Relaxed structures from a DFT study of a Si dangling bond (backed by three Si, a model of the Pb1 centre) near the interface of Si4O5N2 on Si(001)

They can include metastable forms and reference structures, such as a clean host or a free molecule. Learned potentials proposed many of the starting structures, and made any amorphous part.

A reaction's end (H6N22O54Si154), relaxed in r2SCAN:
236
Lattice="11.5491 0 0 0 11.5491 0 -0.5436 -0.5228 28.8671" pbc="T T T"
O 10.876 7.285 0.151
O 0.415 11.341 0.312
O 3.296 11.295 0.354
Si 10.298 11.407 0.507
Si 9.29 3.851 0.551
O 5.081 6.049 0.592
Si 4.967 11.252 0.641
Si 2.191 3.727 0.662
Si 4.481 7.563 0.662
Si 2.152 7.659 0.675
Si 5.173 3.315 0.818
Si 1.854 0.095 1.014
Si 9.442 7.437 0.997
Si 9.561 1.792 1.797
O 5.506 8.06 1.853
Si 5.452 5.27 2.024
Si 1.831 5.71 1.992
Si 9.576 9.556 1.968
Si 5.484 1.48 2.118
Si 1.845 2.007 2.246
Si 9.39 5.51 2.227
H 1.796 10.632 2.172
Si 5.538 9.642 2.297
Si 1.887 9.044 2.477
Si 7.584 1.716 3.255
Si 11.349 1.851 3.404
Si 7.388 5.596 3.4
Si 11.434 5.562 3.4
Si 7.63 9.637 3.39
Si 3.644 5.564 3.509
Si 11.364 9.394 3.525
Si 3.707 1.72 3.627
Si 3.725 9.533 3.789
Si 7.497 3.647 4.726
Si 7.505 7.592 4.705
Si 7.585 -0.075 4.809
Si 11.39 3.705 4.843
Si 11.346 7.457 4.839
Si 11.391 11.419 4.76
Si 3.71 3.683 4.915
Si 3.72 7.478 4.912
Si 3.633 11.444 5.051
Si 9.422 3.697 6.15
Si 1.753 3.673 6.231
Si 5.652 3.659 6.218
Si 1.739 7.518 6.199
Si 5.662 7.538 6.207
Si 9.4 7.514 6.154
Si 5.659 11.423 6.215
Si 9.491 11.429 6.17
Si 1.668 11.428 6.26
Si 9.419 5.611 7.55
Si 1.71 9.465 7.538
Si 9.448 9.473 7.507
Si 1.726 1.777 7.614
Si 5.635 1.757 7.596
Si 9.466 1.782 7.554
Si 1.748 5.612 7.585
Si 5.66 5.608 7.565
Si 5.622 9.478 7.552
Si 3.685 1.746 8.921
Si 7.55 1.749 8.938
Si 3.703 5.622 8.92
Si 11.357 5.62 8.931
Si 3.652 9.489 8.871
Si 7.543 9.488 8.91
Si 11.358 9.48 8.905
Si 11.367 1.774 8.957
Si 7.54 5.614 8.963
Si -0.173 -0.166 10.313
Si 3.662 -0.174 10.284
Si 7.531 -0.164 10.323
Si -0.173 3.687 10.299
Si 3.689 3.668 10.265
Si 7.529 3.666 10.282
Si -0.172 7.58 10.273
Si 3.664 7.589 10.255
Si 7.536 7.578 10.28
Si 9.441 3.636 11.625
Si 1.774 3.652 11.638
Si 5.602 3.676 11.633
Si 9.465 7.603 11.632
Si 5.587 7.656 11.61
Si 1.766 -0.175 11.688
Si 5.569 -0.164 11.663
Si 9.46 -0.159 11.687
Si 1.75 7.556 11.655
Si 9.482 5.61 12.845
Si 5.54 5.69 12.848
Si 5.564 1.752 13.022
Si 1.757 5.583 12.963
Si 1.748 1.751 13.063
Si 9.446 1.755 13.063
Si 1.805 9.459 13.082
Si 5.618 9.52 13.112
Si 9.451 9.491 13.08
Si 7.517 5.772 14.045
Si -0.212 5.435 14.252
Si 3.695 5.67 14.31
Si -0.182 1.706 14.447
Si 7.481 1.721 14.387
Si 3.674 1.809 14.442
Si -0.15 9.418 14.404
Si 3.715 9.458 14.529
Si 7.557 9.623 14.519
Si 7.328 3.856 15.29
Si -0.125 7.36 15.531
Si 7.529 7.547 15.593
Si -0.184 -0.239 15.817
Si 3.736 -0.103 15.823
Si -0.264 3.611 15.841
Si 3.611 3.806 15.751
Si 3.733 7.471 15.874
Si 7.621 -0.016 16.065
Si 9.064 3.856 16.754
Si 5.622 4.444 16.803
Si 9.486 7.082 16.779
Si 5.778 6.798 16.949
Si 1.684 6.878 16.932
Si 1.748 0.173 17.033
H 1.733 1.672 17.044
Si 1.702 4.37 17.072
Si 5.579 -0.042 17.321
N 9.282 5.426 17.416
Si 9.681 -0.04 17.486
O 8.301 2.758 17.787
O 1.368 7.845 18.231
O 5.358 10.109 18.218
N 5.648 1.343 18.441
O 6.039 3.954 18.352
N 9.77 7.631 18.419
O 10.239 1.116 18.544
O 6.276 6.977 18.508
O 9.474 10.232 18.468
Si 6.899 2.6 18.616
O 1.98 3.708 18.558
Si 9.693 6.003 18.952
Si 1.84 -0.055 19.369
Si 9.383 8.933 19.427
O 11.124 5.436 19.461
N 3.556 -0.105 19.626
O 3.41 8.664 19.571
Si 4.423 9.937 19.561
Si 1.801 8.372 19.691
Si 4.536 1.319 19.805
Si 7.128 7.062 19.889
Si 10.863 1.32 20.048
N 1.041 1.485 19.96
Si 1.918 3.037 20.038
N 7.793 8.665 20.016
O 7.399 2.324 20.121
N 8.473 5.923 20.126
N 1.179 9.988 20.056
N 3.48 2.525 20.581
O 1.347 7.099 20.68
O 7.554 -0.298 20.804
Si 0.434 5.699 20.821
O 10.366 9.022 20.77
O 5.408 9.704 20.821
O 10.601 -0.008 20.924
O 10.142 2.501 20.904
H 6.131 6.837 20.936
O 1.316 4.293 20.98
Si 7.013 9.747 21.071
Si 7.045 1.186 21.244
Si -0.106 10.189 21.188
N 5.364 1.158 21.358
Si 9 5.65 21.735
N 10.735 5.876 22.028
H 2.896 0.526 22.101
Si 3.876 1.616 22.086
O 8.611 4.16 22.228
Si 9.246 2.678 22.27
O 7.996 1.65 22.466
O 8.081 6.701 22.559
O 7.319 9.282 22.606
O 0.548 10.362 22.673
Si 7.22 7.83 23.321
O 5.629 7.453 23.37
O 10.167 2.468 23.572
O 3.942 2.058 23.656
H 1.229 4.728 23.738
Si 10.95 6.178 23.715
O 10.796 7.766 24.061
Si 1.01 10.894 24.162
H 7.054 4.405 24.321
N 0.852 5.481 24.3
O 3.217 8.12 24.349
O 2.515 -0.06 24.379
O 9.634 5.554 24.455
O 0.05 0.561 24.603
Si 4.697 7.537 24.692
Si 3.577 1.051 24.925
Si 10.495 1.68 24.941
N 7.826 7.766 24.922
N 0.872 9.502 25.141
N 7.092 4.97 25.158
Si 8.37 6.1 25.315
Si 10.896 8.771 25.338
O 4.914 0.288 25.431
O 4.585 6.048 25.37
O 9.781 9.935 25.413
O 9.219 0.943 25.619
Si 2.188 8.518 25.562
N 5.372 8.64 25.828
O 11.049 2.778 25.975
Si 1.331 5.566 25.959
Si 7.054 8.848 26.04
N 7.272 10.572 26.038
O 3.019 1.958 26.145
Si 5.716 5.16 26.158
O 1.792 7.091 26.217
Si 8.903 11.03 26.242
O 2.456 4.479 26.38
Si 5.93 -0.061 26.665
O 10.854 7.934 26.713
O 2.955 9.384 26.68
N 5.083 3.685 26.781
N 8.849 6.167 26.94
Si 3.388 3.308 27.008
N -0.025 5.27 26.983
Si 4.455 9.11 27.19
O 6.491 1.319 27.31
Si -0.411 3.635 27.335
O 6.273 6.042 27.413
Si 10.441 6.528 27.416
O 7.447 8.393 27.556
O 9.253 11.001 27.834
Si 6.058 2.773 27.926
Si 7.603 6.803 27.945
N 5.09 10.563 27.891
O 0.694 2.897 28.243
O 9.835 3.576 28.255
O 4.426 7.923 28.259
O 7.395 3.473 28.507
N 3.17 3.03 28.725

A reaction's end (H6N22O54Si154), relaxed in r2SCAN:
236
Lattice="11.5491 0 0 0 11.5491 0 -0.5436 -0.5228 28.8671" pbc="T T T"
O 10.882 7.268 0.168
O 3.3 11.337 0.337
O 0.397 11.363 0.309
Si 2.237 3.252 0.489
Si 10.301 11.414 0.497
Si 9.318 3.838 0.591
O 5.006 6.03 0.591
Si 4.946 11.24 0.629
Si 4.447 7.564 0.668
Si 2.123 7.693 0.707
Si 5.24 3.294 0.82
Si 9.445 7.447 1.006
Si 1.841 11.303 1.14
H 1.829 4.664 1.197
Si 9.55 1.783 1.817
O 5.493 8.048 1.849
Si 5.421 5.269 2.018
Si 9.55 9.579 1.961
Si 5.504 1.46 2.125
Si 9.352 5.529 2.242
Si 1.797 5.994 2.228
Si 1.837 1.779 2.264
Si 1.832 9.346 2.337
Si 5.516 9.638 2.29
Si 7.583 1.723 3.276
Si 11.337 1.888 3.412
Si 7.354 5.617 3.411
Si 7.605 9.65 3.382
Si 11.357 5.63 3.477
Si 11.359 9.473 3.493
Si 3.723 1.743 3.63
Si 3.666 5.581 3.565
Si 3.665 9.574 3.735
Si 7.484 3.662 4.733
Si 7.484 7.619 4.711
Si 7.576 -0.07 4.819
Si 11.368 -0.086 4.773
Si 3.697 3.688 4.938
Si 11.383 3.734 4.86
Si 3.7 7.545 4.905
Si 11.324 7.558 4.855
Si 3.64 -0.091 5.044
Si 5.653 -0.111 6.224
Si 9.477 -0.094 6.186
Si 1.741 3.694 6.249
Si 5.644 3.676 6.231
Si 9.409 3.719 6.158
Si 1.726 7.553 6.202
Si 5.639 7.576 6.207
Si 9.38 7.56 6.164
Si 1.667 -0.096 6.25
Si 9.412 5.642 7.547
Si 1.704 9.496 7.542
Si 9.432 9.505 7.526
Si 1.718 1.791 7.62
Si 5.627 1.772 7.606
Si 9.45 1.807 7.566
Si 1.738 5.643 7.586
Si 5.644 5.636 7.561
Si 5.615 9.502 7.566
Si 3.676 1.764 8.927
Si 3.693 5.645 8.921
Si 11.348 5.642 8.932
Si 3.643 9.512 8.879
Si 7.531 9.514 8.927
Si 11.352 9.501 8.91
Si 7.538 1.77 8.951
Si 11.357 1.791 8.962
Si 7.529 5.64 8.957
Si 3.656 -0.155 10.292
Si -0.18 -0.148 10.319
Si 7.521 -0.142 10.336
Si -0.18 3.706 10.3
Si 3.681 3.689 10.266
Si 7.519 3.692 10.284
Si -0.177 7.599 10.275
Si 3.657 7.609 10.258
Si 7.529 7.596 10.284
Si 1.767 3.668 11.64
Si 5.594 3.696 11.636
Si 9.434 3.655 11.625
Si 9.46 7.617 11.632
Si 5.58 7.672 11.613
Si 1.759 -0.16 11.693
Si 5.56 -0.146 11.672
Si 9.454 -0.143 11.694
Si 1.745 7.57 11.657
Si 9.478 5.626 12.848
Si 5.534 5.708 12.853
Si 5.558 1.771 13.026
Si 1.753 5.598 12.967
Si 1.743 1.766 13.065
Si 9.441 1.772 13.064
Si 1.801 9.471 13.082
Si 5.612 9.533 13.116
Si 9.447 9.502 13.08
Si 7.513 5.786 14.048
Si -0.216 5.447 14.254
Si 3.691 5.683 14.315
Si -0.186 1.717 14.447
Si 7.477 1.734 14.388
Si 3.669 1.821 14.445
Si -0.153 9.425 14.401
Si 3.71 9.466 14.531
Si 7.554 9.63 14.519
Si 7.326 3.869 15.29
Si -0.127 7.372 15.534
Si 7.527 7.557 15.6
Si -0.186 -0.234 15.811
Si 3.73 -0.096 15.822
Si -0.265 3.621 15.84
Si 3.608 3.817 15.753
Si 3.73 7.482 15.883
Si 7.619 -0.011 16.058
Si 9.067 3.865 16.75
Si 5.621 4.451 16.806
Si 9.486 7.09 16.783
Si 1.68 6.89 16.938
Si 1.742 0.172 17.033
Si 5.777 6.804 16.956
H 1.725 1.671 17.052
Si 1.7 4.38 17.071
Si 5.58 -0.044 17.311
N 9.287 5.433 17.416
Si 9.678 -0.043 17.477
O 8.305 2.761 17.778
O 1.36 7.853 18.24
O 5.366 10.108 18.213
N 5.65 1.344 18.424
O 6.042 3.954 18.351
N 9.775 7.635 18.423
O 10.246 1.116 18.525
O 6.281 6.97 18.516
O 9.466 10.234 18.466
Si 6.902 2.598 18.605
O 1.98 3.712 18.553
Si 9.704 6.006 18.953
Si 1.843 -0.058 19.369
Si 9.383 8.936 19.429
O 11.137 5.441 19.461
N 3.56 -0.108 19.612
O 3.412 8.665 19.565
Si 4.428 9.935 19.555
Si 1.803 8.374 19.699
Si 4.541 1.317 19.785
Si 7.138 7.052 19.894
Si 10.867 1.323 20.029
N 1.046 1.486 19.954
Si 1.924 3.036 20.031
N 7.797 8.655 20.021
O 7.407 2.309 20.106
N 8.488 5.916 20.129
N 1.186 9.99 20.076
N 3.487 2.521 20.566
O 1.358 7.098 20.687
O 7.561 -0.314 20.809
Si 0.448 5.696 20.821
O 10.365 9.03 20.773
O 5.409 9.697 20.818
O 10.6 -0.001 20.91
O 10.139 2.508 20.87
H 6.145 6.821 20.943
O 1.329 4.29 20.978
Si 7.014 9.734 21.077
Si 7.049 1.174 21.231
Si -0.111 10.199 21.195
N 5.369 1.146 21.336
Si 9.018 5.639 21.737
N 10.754 5.862 22.034
H 2.895 0.519 22.078
Si 3.882 1.601 22.064
Si 9.255 2.663 22.246
O 8.63 4.149 22.232
O 7.997 1.646 22.451
O 8.1 6.687 22.563
O 7.317 9.263 22.611
O 0.512 10.383 22.692
Si 7.232 7.808 23.326
O 5.643 7.424 23.375
O 10.199 2.407 23.522
O 3.967 2.029 23.635
H 1.262 4.716 23.748
Si 10.97 6.155 23.723
O 10.811 7.742 24.067
Si 1.004 10.887 24.181
H 7.073 4.39 24.321
N 0.868 5.452 24.32
O 3.227 8.085 24.348
O 2.522 -0.085 24.357
O 9.656 5.53 24.461
O 0.074 0.563 24.678
Si 4.707 7.507 24.695
Si 3.596 1.017 24.895
Si 10.465 1.657 24.924
N 7.841 7.74 24.927
N 0.881 9.479 25.141
N 7.117 4.95 25.161
Si 8.395 6.077 25.322
Si 10.91 8.74 25.349
O 4.925 0.253 25.415
O 4.604 6.017 25.373
O 9.792 9.9 25.439
O 9.183 0.898 25.557
Si 2.2 8.495 25.56
N 5.38 8.606 25.834
O 10.882 2.815 25.958
Si 1.361 5.541 25.977
Si 7.061 8.817 26.042
N 7.272 10.537 26.032
O 3.04 1.943 26.097
Si 5.744 5.142 26.161
O 1.814 7.068 26.228
Si 8.898 11.005 26.236
O 2.497 4.459 26.389
Si 5.932 -0.094 26.658
O 10.88 7.886 26.715
O 2.965 9.373 26.668
N 5.124 3.658 26.777
N 8.875 6.128 26.95
Si 3.437 3.27 26.967
N 0.019 5.228 27.022
Si 4.458 9.087 27.191
O 6.493 1.287 27.301
Si -0.395 3.591 27.335
O 6.293 6.01 27.43
Si 10.468 6.489 27.437
O 7.465 8.364 27.555
O 9.236 11.032 27.828
Si 6.122 2.754 27.916
N 5.098 10.537 27.887
O 0.759 2.695 28.048
Si 7.626 6.778 27.95
O 4.405 7.894 28.252
O 7.507 3.429 28.419
O 10.001 3.584 28.442
N 3.235 2.895 28.677

A reaction's end (H6N22O54Si154), relaxed in r2SCAN:
236
Lattice="11.5491 0 0 0 11.5491 0 -0.5436 -0.5228 28.8671" pbc="T T T"
O 10.912 7.293 0.163
O 3.305 11.325 0.324
O 0.397 11.351 0.299
Si 10.302 11.419 0.499
Si 9.298 3.844 0.568
O 5.15 6.024 0.591
Si 4.947 11.253 0.625
Si 2.195 3.558 0.653
Si 4.573 7.535 0.652
Si 5.195 3.283 0.825
Si 9.468 7.448 1.004
Si 2.273 7.587 1.013
Si 1.847 11.352 1.12
Si 9.561 1.79 1.81
O 5.555 8.072 1.838
Si 5.47 5.235 2.036
Si 1.792 5.526 2.021
Si 9.552 9.58 1.959
Si 5.485 1.457 2.135
Si 1.837 1.827 2.232
Si 9.377 5.516 2.228
Si 5.534 9.663 2.286
Si 1.818 9.422 2.377
Si 7.583 1.72 3.263
Si 11.352 1.859 3.411
Si 7.389 5.603 3.416
Si 11.402 5.559 3.427
Si 7.616 9.652 3.389
Si 3.648 5.56 3.505
Si 11.338 9.455 3.512
Si 3.696 1.724 3.63
Si 3.688 9.566 3.738
Si 7.495 3.649 4.734
Si 7.497 7.609 4.704
Si 7.581 -0.066 4.818
Si 11.353 7.498 4.811
Si 11.361 11.448 4.782
Si 3.697 3.686 4.915
Si 11.376 3.703 4.859
Si 3.696 7.513 4.873
Si 3.639 11.447 5.051
Si 9.405 7.532 6.136
Si 9.476 -0.106 6.193
Si 1.744 3.683 6.236
Si 5.642 3.672 6.216
Si 9.412 3.7 6.163
Si 1.733 7.534 6.186
Si 5.638 7.556 6.184
Si 5.656 11.426 6.221
Si 1.665 -0.114 6.253
Si 9.417 5.629 7.541
Si 1.706 9.475 7.535
Si 9.442 9.478 7.51
Si 1.722 1.781 7.613
Si 5.624 1.767 7.594
Si 9.453 1.793 7.571
Si 1.743 5.628 7.578
Si 5.647 5.626 7.552
Si 5.615 9.482 7.552
Si 3.678 1.754 8.922
Si 7.534 1.76 8.945
Si 3.696 5.634 8.916
Si 11.352 5.632 8.926
Si 3.646 9.497 8.871
Si 7.536 9.49 8.91
Si 11.355 9.486 8.904
Si 11.363 1.78 8.96
Si 7.531 5.631 8.95
Si -0.176 -0.161 10.313
Si 3.658 -0.167 10.285
Si 7.522 -0.159 10.321
Si -0.177 3.697 10.296
Si 3.683 3.679 10.262
Si 7.52 3.683 10.278
Si -0.175 7.588 10.274
Si 3.659 7.597 10.255
Si 7.53 7.584 10.281
Si 9.435 3.646 11.62
Si 1.77 3.66 11.637
Si 5.596 3.687 11.631
Si 9.461 7.608 11.631
Si 5.581 7.662 11.611
Si 1.762 -0.17 11.688
Si 5.563 -0.159 11.664
Si 9.454 -0.154 11.684
Si 1.746 7.561 11.656
Si 9.479 5.616 12.845
Si 5.535 5.698 12.851
Si 5.561 1.76 13.019
Si 1.754 5.589 12.965
Si 1.745 1.757 13.061
Si 9.442 1.762 13.058
Si 1.802 9.464 13.082
Si 5.614 9.525 13.113
Si 9.447 9.496 13.078
Si 7.514 5.777 14.046
Si -0.215 5.44 14.252
Si 3.692 5.675 14.313
Si -0.185 1.71 14.444
Si 7.479 1.726 14.385
Si 3.672 1.813 14.44
Si -0.153 9.421 14.402
Si 3.712 9.461 14.531
Si 7.554 9.626 14.518
Si 7.327 3.86 15.29
Si -0.127 7.365 15.531
Si 7.527 7.55 15.595
Si -0.185 -0.236 15.814
Si 3.734 -0.1 15.822
Si -0.265 3.614 15.839
Si 3.61 3.809 15.751
Si 3.732 7.475 15.878
Si 7.62 -0.014 16.062
Si 9.065 3.859 16.753
Si 5.621 4.445 16.805
Si 9.485 7.084 16.779
Si 1.681 6.88 16.933
Si 1.746 0.174 17.031
H 1.73 1.672 17.048
Si 5.778 6.799 16.953
Si 1.701 4.373 17.07
Si 5.579 -0.043 17.318
N 9.285 5.428 17.416
Si 9.679 -0.042 17.481
O 8.302 2.759 17.785
O 1.365 7.844 18.235
O 5.361 10.108 18.216
N 5.649 1.342 18.438
O 6.04 3.953 18.353
N 9.771 7.632 18.42
O 10.241 1.116 18.536
O 6.28 6.972 18.512
O 9.47 10.232 18.467
Si 6.901 2.598 18.613
O 1.98 3.709 18.555
Si 9.698 6.004 18.951
Si 1.842 -0.058 19.368
Si 9.383 8.934 19.428
O 11.13 5.438 19.462
N 3.558 -0.107 19.623
O 3.411 8.663 19.568
Si 4.425 9.935 19.559
Si 1.802 8.371 19.693
Si 4.539 1.316 19.801
Si 7.133 7.057 19.891
Si 10.865 1.321 20.04
N 1.043 1.484 19.957
Si 1.921 3.035 20.035
N 7.795 8.66 20.019
O 7.403 2.316 20.117
N 8.481 5.918 20.127
N 1.181 9.987 20.061
N 3.483 2.522 20.576
O 1.352 7.097 20.684
O 7.556 -0.306 20.81
Si 0.441 5.697 20.822
O 10.367 9.024 20.77
O 5.409 9.7 20.82
O 10.599 -0.007 20.915
O 10.144 2.502 20.895
H 6.139 6.828 20.94
O 1.321 4.29 20.979
Si 7.013 9.74 21.075
Si 7.048 1.18 21.242
Si -0.107 10.193 21.188
N 5.367 1.155 21.354
Si 9.009 5.643 21.735
N 10.744 5.866 22.032
H 2.898 0.524 22.096
Si 3.879 1.612 22.081
O 8.619 4.153 22.23
Si 9.252 2.671 22.265
O 8 1.646 22.462
O 8.095 6.693 22.562
O 7.317 9.271 22.61
O 0.536 10.374 22.676
Si 7.228 7.817 23.324
O 5.64 7.43 23.37
O 10.181 2.45 23.56
O 3.947 2.051 23.652
H 1.234 4.709 23.748
Si 10.957 6.163 23.721
O 10.799 7.748 24.072
Si 1.008 10.894 24.167
H 7.073 4.381 24.339
N 0.858 5.462 24.309
O 3.226 8.096 24.337
O 2.517 -0.067 24.373
O 9.644 5.536 24.463
O 0.058 0.561 24.632
Si 4.706 7.516 24.69
Si 3.582 1.043 24.92
Si 10.489 1.676 24.941
N 7.834 7.752 24.926
N 0.877 9.488 25.13
N 7.106 4.955 25.171
Si 8.382 6.088 25.322
Si 10.904 8.759 25.344
O 4.916 0.276 25.423
O 4.597 6.031 25.375
O 9.788 9.921 25.429
Si 2.196 8.506 25.545
O 9.208 0.929 25.599
N 5.377 8.624 25.824
O 11.001 2.795 25.976
Si 1.347 5.552 25.965
Si 7.058 8.836 26.039
N 7.272 10.558 26.025
O 3.028 1.953 26.138
Si 5.73 5.148 26.168
O 1.808 7.08 26.215
Si 8.9 11.023 26.24
O 2.475 4.473 26.394
Si 5.933 -0.076 26.657
O 10.878 7.919 26.721
O 2.957 9.384 26.657
N 5.095 3.675 26.794
N 8.867 6.158 26.947
Si 3.401 3.29 27.015
N 0.004 5.26 27.011
Si 4.452 9.106 27.175
O 6.492 1.303 27.304
Si -0.396 3.621 27.349
O 6.29 6.038 27.418
Si 10.457 6.515 27.426
O 7.452 8.386 27.557
O 9.228 11.018 27.833
Si 6.078 2.757 27.928
N 5.099 10.543 27.883
Si 7.623 6.798 27.951
O 0.722 2.833 28.199
O 4.373 7.891 28.221
O 9.889 3.599 28.322
O 7.431 3.453 28.478
H 1.209 7.309 28.526
N 3.189 2.989 28.73

A reaction's end (H6N22O54Si154), relaxed in r2SCAN:
236
Lattice="11.5491 0 0 0 11.5491 0 -0.5436 -0.5228 28.8671" pbc="T T T"
O 10.869 7.314 0.166
O 3.317 11.444 0.277
O 0.376 11.315 0.365
Si 10.282 11.425 0.511
Si 9.288 3.852 0.554
O 5.173 6.024 0.59
Si 2.195 7.489 0.584
Si 4.518 7.517 0.632
Si 4.948 11.279 0.606
Si 2.195 3.599 0.675
Si 5.189 3.29 0.819
Si 9.423 7.436 1
Si 1.871 11.364 1.1
Si 9.549 1.8 1.807
O 5.482 8.053 1.861
Si 9.428 9.582 1.935
Si 5.479 5.242 2.031
Si 1.862 5.61 2.001
Si 5.493 1.463 2.13
Si 2.16 9.271 2.053
Si 1.84 1.832 2.229
Si 9.39 5.511 2.231
Si 5.461 9.645 2.275
H 0.634 9.106 2.523
Si 7.58 1.724 3.265
Si 11.354 1.885 3.391
Si 7.395 5.591 3.415
Si 11.445 5.569 3.384
Si 7.533 9.643 3.398
Si 3.661 5.55 3.506
Si 3.7 1.722 3.624
Si 11.087 9.459 3.606
Si 3.652 9.533 3.779
Si 7.497 3.645 4.741
Si 7.477 7.594 4.707
Si 7.564 -0.068 4.814
Si 11.379 -0.063 4.771
Si 11.389 3.725 4.845
Si 11.341 7.465 4.829
Si 3.714 3.679 4.917
Si 3.694 7.48 4.888
Si 3.629 11.449 5.042
Si 9.385 7.523 6.146
Si 1.752 3.681 6.228
Si 5.647 3.657 6.226
Si 9.423 3.699 6.154
Si 1.732 7.532 6.195
Si 5.631 7.543 6.2
Si 5.644 11.419 6.222
Si 9.47 11.428 6.179
Si 1.67 11.431 6.26
Si 9.411 5.617 7.547
Si 1.702 9.471 7.541
Si 9.441 9.473 7.512
Si 1.718 1.784 7.612
Si 5.625 1.756 7.601
Si 9.46 1.787 7.559
Si 1.736 5.62 7.579
Si 5.644 5.613 7.561
Si 5.614 9.475 7.555
Si 3.675 1.749 8.922
Si 7.541 1.748 8.941
Si 3.69 5.629 8.919
Si 11.348 5.626 8.93
Si 3.646 9.493 8.874
Si 7.534 9.487 8.913
Si 11.352 9.482 8.909
Si 11.361 1.775 8.96
Si 7.528 5.622 8.957
Si -0.177 -0.164 10.316
Si 3.656 -0.17 10.287
Si 7.526 -0.164 10.325
Si -0.181 3.691 10.298
Si 3.679 3.673 10.263
Si 7.522 3.671 10.277
Si -0.177 7.582 10.276
Si 3.656 7.593 10.257
Si 7.531 7.579 10.283
Si 9.434 3.64 11.623
Si 1.766 3.655 11.639
Si 5.595 3.68 11.629
Si 9.461 7.604 11.634
Si 5.581 7.659 11.611
Si 1.761 -0.173 11.691
Si 5.564 -0.162 11.664
Si 9.455 -0.158 11.689
Si 1.745 7.558 11.659
Si 9.478 5.611 12.846
Si 5.536 5.692 12.848
Si 5.561 1.756 13.021
Si 1.753 5.585 12.965
Si 1.744 1.753 13.064
Si 9.441 1.757 13.063
Si 1.802 9.46 13.085
Si 5.614 9.522 13.114
Si 9.448 9.492 13.081
Si 7.513 5.773 14.046
Si -0.216 5.436 14.254
Si 3.693 5.671 14.311
Si -0.185 1.706 14.447
Si 7.478 1.722 14.388
Si 3.672 1.81 14.442
Si -0.153 9.418 14.406
Si 3.712 9.458 14.532
Si 7.554 9.624 14.52
Si 7.327 3.858 15.291
Si -0.127 7.361 15.532
Si 7.528 7.547 15.595
Si -0.185 -0.238 15.818
Si 3.735 -0.102 15.824
Si -0.265 3.611 15.842
Si 3.61 3.806 15.752
Si 3.732 7.471 15.877
Si 7.621 -0.016 16.066
Si 9.065 3.857 16.754
Si 5.621 4.443 16.805
Si 9.486 7.082 16.781
Si 1.683 6.878 16.934
Si 1.747 0.171 17.034
H 1.73 1.67 17.045
Si 5.778 6.797 16.952
Si 1.701 4.37 17.072
Si 5.58 -0.044 17.321
N 9.285 5.426 17.416
Si 9.681 -0.042 17.487
O 8.302 2.756 17.785
O 1.369 7.845 18.233
O 5.36 10.107 18.216
N 5.651 1.34 18.44
O 6.04 3.951 18.352
N 9.773 7.631 18.419
O 10.241 1.114 18.544
O 6.28 6.974 18.51
O 9.474 10.23 18.469
Si 6.9 2.597 18.616
O 1.982 3.705 18.556
Si 9.699 6.002 18.952
Si 1.843 -0.058 19.371
Si 9.386 8.931 19.429
O 11.131 5.437 19.462
N 3.559 -0.108 19.624
O 3.414 8.662 19.569
Si 4.426 9.934 19.561
Si 1.804 8.37 19.694
Si 4.54 1.316 19.804
Si 7.133 7.058 19.891
Si 10.867 1.318 20.048
N 1.044 1.482 19.96
Si 1.922 3.034 20.037
N 7.797 8.661 20.017
O 7.403 2.32 20.119
N 8.48 5.919 20.125
N 1.183 9.985 20.06
N 3.484 2.523 20.578
O 1.354 7.096 20.682
O 7.558 -0.302 20.804
Si 0.441 5.696 20.823
O 10.37 9.021 20.771
O 5.412 9.701 20.82
O 10.605 -0.01 20.924
O 10.146 2.5 20.902
H 6.136 6.83 20.937
O 1.32 4.288 20.978
Si 7.017 9.744 21.073
Si 7.049 1.183 21.244
Si -0.102 10.188 21.191
N 5.368 1.156 21.356
Si 9.008 5.646 21.735
N 10.743 5.871 22.03
H 2.901 0.526 22.098
Si 3.88 1.615 22.085
O 8.616 4.156 22.226
Si 9.252 2.675 22.27
O 8.002 1.647 22.464
O 8.092 6.701 22.553
O 7.324 9.28 22.607
O 0.549 10.361 22.677
Si 7.23 7.825 23.32
O 5.641 7.444 23.366
O 10.177 2.466 23.569
O 3.947 2.058 23.654
Si 10.959 6.164 23.72
H 1.18 4.652 23.769
O 10.82 7.75 24.079
Si 1.017 10.894 24.165
H 7.072 4.393 24.32
N 0.853 5.448 24.303
O 3.232 8.124 24.341
O 2.525 -0.064 24.375
O 9.636 5.544 24.449
O 0.062 0.566 24.606
Si 4.707 7.531 24.686
Si 3.585 1.049 24.923
Si 10.502 1.681 24.941
N 7.84 7.758 24.919
N 0.886 9.503 25.146
N 7.101 4.961 25.155
Si 8.379 6.091 25.317
Si 10.914 8.765 25.35
O 4.924 0.286 25.421
O 4.589 6.042 25.362
O 9.797 9.93 25.422
O 9.226 0.938 25.61
Si 2.202 8.513 25.556
N 5.387 8.633 25.82
O 11.041 2.785 25.977
Si 1.334 5.552 25.962
Si 7.068 8.844 26.032
N 7.284 10.567 26.022
O 3.026 1.954 26.141
Si 5.72 5.152 26.15
O 1.786 7.081 26.182
Si 8.912 11.028 26.239
O 2.46 4.47 26.392
Si 5.943 -0.066 26.652
O 10.867 7.935 26.729
O 2.97 9.354 26.693
N 5.086 3.682 26.785
N 8.863 6.162 26.942
Si 3.391 3.296 27.017
N -0.02 5.264 26.997
Si 4.478 9.098 27.189
O 6.503 1.316 27.296
Si -0.4 3.626 27.347
O 6.283 6.042 27.394
Si 10.453 6.53 27.431
O 7.463 8.391 27.55
O 9.243 11.017 27.835
Si 6.068 2.765 27.92
Si 7.609 6.799 27.935
N 5.117 10.553 27.88
O 0.707 2.865 28.231
O 9.857 3.576 28.283
O 4.471 7.911 28.259
O 7.406 3.474 28.492
N 3.182 3 28.733
